Relaxed structures from a DFT study of a single Al adatom on θ-TaN(0001), with a full layer of NH in the places of the next N

They can include metastable forms and reference structures, such as a clean host or a free molecule. Learned potentials proposed many of the starting structures, and made any amorphous part.

A clean slab (H12N48Ta48, net moment 3.2 μB), relaxed in r2SCAN+rVV10 with the first 36 atoms held:
108
Lattice="10.1499 0 0 -5.0749 8.79 0 0 0 26.4" pbc="T T F"
Ta 0 0 2
Ta 5.075 0 2
Ta 2.537 1.465 2
Ta 7.612 1.465 2
Ta 0 2.93 2
Ta 5.075 2.93 2
Ta -2.538 4.395 2
Ta 2.537 4.395 2
Ta 0 5.86 2
Ta 5.075 5.86 2
Ta -2.538 7.325 2
Ta 2.537 7.325 2
N 3.383 0 3.44
N 8.458 0 3.44
N 0.846 1.465 3.44
N 5.921 1.465 3.44
N -1.692 2.93 3.44
N 3.383 2.93 3.44
N 0.846 4.395 3.44
N 5.921 4.395 3.44
N -1.692 5.86 3.44
N 3.383 5.86 3.44
N -4.229 7.325 3.44
N 0.846 7.325 3.44
Ta 0 0 4.88
Ta 5.075 0 4.88
Ta 2.537 1.465 4.88
Ta 7.612 1.465 4.88
Ta 0 2.93 4.88
Ta 5.075 2.93 4.88
Ta -2.538 4.395 4.88
Ta 2.537 4.395 4.88
Ta 0 5.86 4.88
Ta 5.075 5.86 4.88
Ta -2.538 7.325 4.88
Ta 2.537 7.325 4.88
N 3.383 0 6.314
N 8.458 0 6.316
N 0.846 1.465 6.314
N 5.921 1.465 6.314
N -1.692 2.93 6.314
N 3.383 2.93 6.316
N 0.846 4.395 6.314
N 5.921 4.395 6.314
N -1.692 5.86 6.316
N 3.383 5.86 6.314
N -4.229 7.325 6.314
N 0.846 7.325 6.314
Ta 0 0 7.769
Ta 5.075 0 7.77
Ta 2.537 1.465 7.769
Ta 7.612 1.465 7.769
Ta 0 2.93 7.77
Ta 5.075 2.93 7.769
Ta -2.538 4.395 7.769
Ta 2.537 4.395 7.769
Ta 0 5.86 7.769
Ta 5.075 5.86 7.77
Ta -2.538 7.325 7.769
Ta 2.537 7.325 7.769
N 3.389 0 9.174
N 8.458 0 9.172
N 0.843 1.47 9.174
N 5.918 1.46 9.174
N -1.686 2.93 9.174
N 3.383 2.93 9.172
N 0.843 4.39 9.174
N 5.918 4.4 9.174
N -1.692 5.86 9.172
N 3.389 5.86 9.174
N 0.843 7.33 9.174
N 5.918 7.32 9.174
Ta 5.075 0 10.641
Ta 10.134 0 10.636
Ta 2.545 1.478 10.636
Ta 7.62 1.452 10.636
Ta 0 2.93 10.641
Ta 5.059 2.93 10.636
Ta -2.53 4.409 10.636
Ta 2.545 4.381 10.636
Ta -0.016 5.86 10.636
Ta 5.075 5.86 10.641
Ta -2.53 7.311 10.636
Ta 2.545 7.339 10.636
N 3.369 0 11.868
N 8.458 0 11.868
N 0.853 1.453 11.868
N 5.928 1.477 11.868
N 3.383 2.93 11.868
N 8.444 2.93 11.868
N 0.853 4.407 11.868
N 5.928 4.383 11.868
N -1.692 5.86 11.868
N 3.369 5.86 11.868
N -4.222 7.337 11.868
N 0.853 7.313 11.868
H 3.348 0 12.88
H 8.458 0 12.879
H 0.863 1.435 12.88
H 5.938 1.495 12.88
H 3.383 2.93 12.879
H 8.423 2.93 12.88
H 0.863 4.425 12.88
H 5.938 4.365 12.88
H -1.692 5.86 12.879
H 3.348 5.86 12.88
H 0.863 7.295 12.88
H -4.212 7.355 12.88

A clean slab (H12N48Ta48), relaxed in rev-vdW-DF2 with the first 36 atoms held:
108
Lattice="10.1499 0 0 -5.0749 8.79 0 0 0 26.4" pbc="T T F"
Ta 0 0 2
Ta 5.075 0 2
Ta 2.537 1.465 2
Ta 7.612 1.465 2
Ta 0 2.93 2
Ta 5.075 2.93 2
Ta -2.538 4.395 2
Ta 2.537 4.395 2
Ta 0 5.86 2
Ta 5.075 5.86 2
Ta -2.538 7.325 2
Ta 2.537 7.325 2
N 3.383 0 3.44
N 8.458 0 3.44
N 0.846 1.465 3.44
N 5.921 1.465 3.44
N -1.692 2.93 3.44
N 3.383 2.93 3.44
N 0.846 4.395 3.44
N 5.921 4.395 3.44
N -1.692 5.86 3.44
N 3.383 5.86 3.44
N -4.229 7.325 3.44
N 0.846 7.325 3.44
Ta 0 0 4.88
Ta 5.075 0 4.88
Ta 2.537 1.465 4.88
Ta 7.612 1.465 4.88
Ta 0 2.93 4.88
Ta 5.075 2.93 4.88
Ta -2.538 4.395 4.88
Ta 2.537 4.395 4.88
Ta 0 5.86 4.88
Ta 5.075 5.86 4.88
Ta -2.538 7.325 4.88
Ta 2.537 7.325 4.88
N 3.383 0 6.32
N 8.458 0 6.32
N 0.846 1.465 6.32
N 5.921 1.465 6.32
N -1.692 2.93 6.32
N 3.383 2.93 6.32
N 0.846 4.395 6.32
N 5.921 4.395 6.32
N -1.692 5.86 6.32
N 3.383 5.86 6.32
N -4.229 7.325 6.32
N 0.846 7.325 6.32
Ta 0 0 7.783
Ta 5.075 0 7.783
Ta 2.537 1.465 7.783
Ta 7.612 1.465 7.783
Ta 0 2.93 7.783
Ta 5.075 2.93 7.783
Ta -2.538 4.395 7.783
Ta 2.537 4.395 7.783
Ta 0 5.86 7.783
Ta 5.075 5.86 7.783
Ta -2.538 7.325 7.783
Ta 2.537 7.325 7.783
N 3.383 0 9.194
N 8.458 0 9.194
N 0.846 1.465 9.194
N 5.921 1.465 9.194
N -1.692 2.93 9.194
N 3.383 2.93 9.194
N 0.846 4.395 9.194
N 5.921 4.395 9.194
N -1.692 5.86 9.194
N 3.383 5.86 9.194
N -4.229 7.325 9.194
N 0.846 7.325 9.194
Ta 0 0 10.662
Ta 5.075 0 10.662
Ta 2.537 1.465 10.662
Ta 7.612 1.465 10.662
Ta 0 2.93 10.662
Ta 5.075 2.93 10.662
Ta -2.538 4.395 10.662
Ta 2.537 4.395 10.662
Ta 0 5.86 10.662
Ta 5.075 5.86 10.662
Ta -2.538 7.325 10.662
Ta 2.537 7.325 10.662
N 3.383 0 11.906
N 8.458 0 11.906
N 0.846 1.465 11.906
N 5.921 1.465 11.906
N -1.692 2.93 11.906
N 3.383 2.93 11.906
N 0.846 4.395 11.906
N 5.921 4.395 11.906
N -1.692 5.86 11.906
N 3.383 5.86 11.906
N -4.229 7.325 11.906
N 0.846 7.325 11.906
H 3.383 0 12.928
H 8.458 0 12.928
H 0.846 1.465 12.928
H 5.921 1.465 12.928
H -1.692 2.93 12.928
H 3.383 2.93 12.928
H 0.846 4.395 12.928
H 5.921 4.395 12.928
H -1.692 5.86 12.928
H 3.383 5.86 12.928
H -4.229 7.325 12.928
H 0.846 7.325 12.928

A clean slab (H12N48Ta48), relaxed in RPBE with the first 36 atoms held:
108
Lattice="10.1499 0 0 -5.0749 8.79 0 0 0 26.4" pbc="T T F"
Ta 0 0 2
Ta 5.075 0 2
Ta 2.537 1.465 2
Ta 7.612 1.465 2
Ta 0 2.93 2
Ta 5.075 2.93 2
Ta -2.538 4.395 2
Ta 2.537 4.395 2
Ta 0 5.86 2
Ta 5.075 5.86 2
Ta -2.538 7.325 2
Ta 2.537 7.325 2
N 3.383 0 3.44
N 8.458 0 3.44
N 0.846 1.465 3.44
N 5.921 1.465 3.44
N -1.692 2.93 3.44
N 3.383 2.93 3.44
N 0.846 4.395 3.44
N 5.921 4.395 3.44
N -1.692 5.86 3.44
N 3.383 5.86 3.44
N -4.229 7.325 3.44
N 0.846 7.325 3.44
Ta 0 0 4.88
Ta 5.075 0 4.88
Ta 2.537 1.465 4.88
Ta 7.612 1.465 4.88
Ta 0 2.93 4.88
Ta 5.075 2.93 4.88
Ta -2.538 4.395 4.88
Ta 2.537 4.395 4.88
Ta 0 5.86 4.88
Ta 5.075 5.86 4.88
Ta -2.538 7.325 4.88
Ta 2.537 7.325 4.88
N 3.383 0 6.335
N 8.458 0 6.335
N 0.846 1.465 6.335
N 5.921 1.465 6.335
N -1.692 2.93 6.335
N 3.383 2.93 6.335
N 0.846 4.395 6.335
N 5.921 4.395 6.335
N -1.692 5.86 6.335
N 3.383 5.86 6.335
N -4.229 7.325 6.335
N 0.846 7.325 6.335
Ta 0 0 7.814
Ta 5.075 0 7.814
Ta 2.537 1.465 7.814
Ta 7.612 1.465 7.814
Ta 0 2.93 7.814
Ta 5.075 2.93 7.814
Ta -2.538 4.395 7.814
Ta 2.537 4.395 7.814
Ta 0 5.86 7.814
Ta 5.075 5.86 7.814
Ta -2.538 7.325 7.814
Ta 2.537 7.325 7.814
N 3.383 0 9.24
N 8.458 0 9.24
N 0.846 1.465 9.24
N 5.921 1.465 9.24
N -1.692 2.93 9.24
N 3.383 2.93 9.24
N 0.846 4.395 9.24
N 5.921 4.395 9.24
N -1.692 5.86 9.24
N 3.383 5.86 9.24
N -4.229 7.325 9.24
N 0.846 7.325 9.24
Ta 0 0 10.725
Ta 5.075 0 10.725
Ta 2.537 1.465 10.725
Ta 7.612 1.465 10.725
Ta 0 2.93 10.725
Ta 5.075 2.93 10.725
Ta -2.538 4.395 10.725
Ta 2.537 4.395 10.725
Ta 0 5.86 10.725
Ta 5.075 5.86 10.725
Ta -2.538 7.325 10.725
Ta 2.537 7.325 10.725
N 3.383 0 11.983
N 8.458 0 11.983
N 0.846 1.465 11.983
N 5.921 1.465 11.983
N -1.692 2.93 11.983
N 3.383 2.93 11.983
N 0.846 4.395 11.983
N 5.921 4.395 11.983
N -1.692 5.86 11.983
N 3.383 5.86 11.983
N -4.229 7.325 11.983
N 0.846 7.325 11.983
H 3.383 0 13.001
H 8.458 0 13.001
H 0.846 1.465 13.001
H 5.921 1.465 13.001
H -1.692 2.93 13.001
H 3.383 2.93 13.001
H 0.846 4.395 13.001
H 5.921 4.395 13.001
H -1.692 5.86 13.001
H 3.383 5.86 13.001
H -4.229 7.325 13.001
H 0.846 7.325 13.001
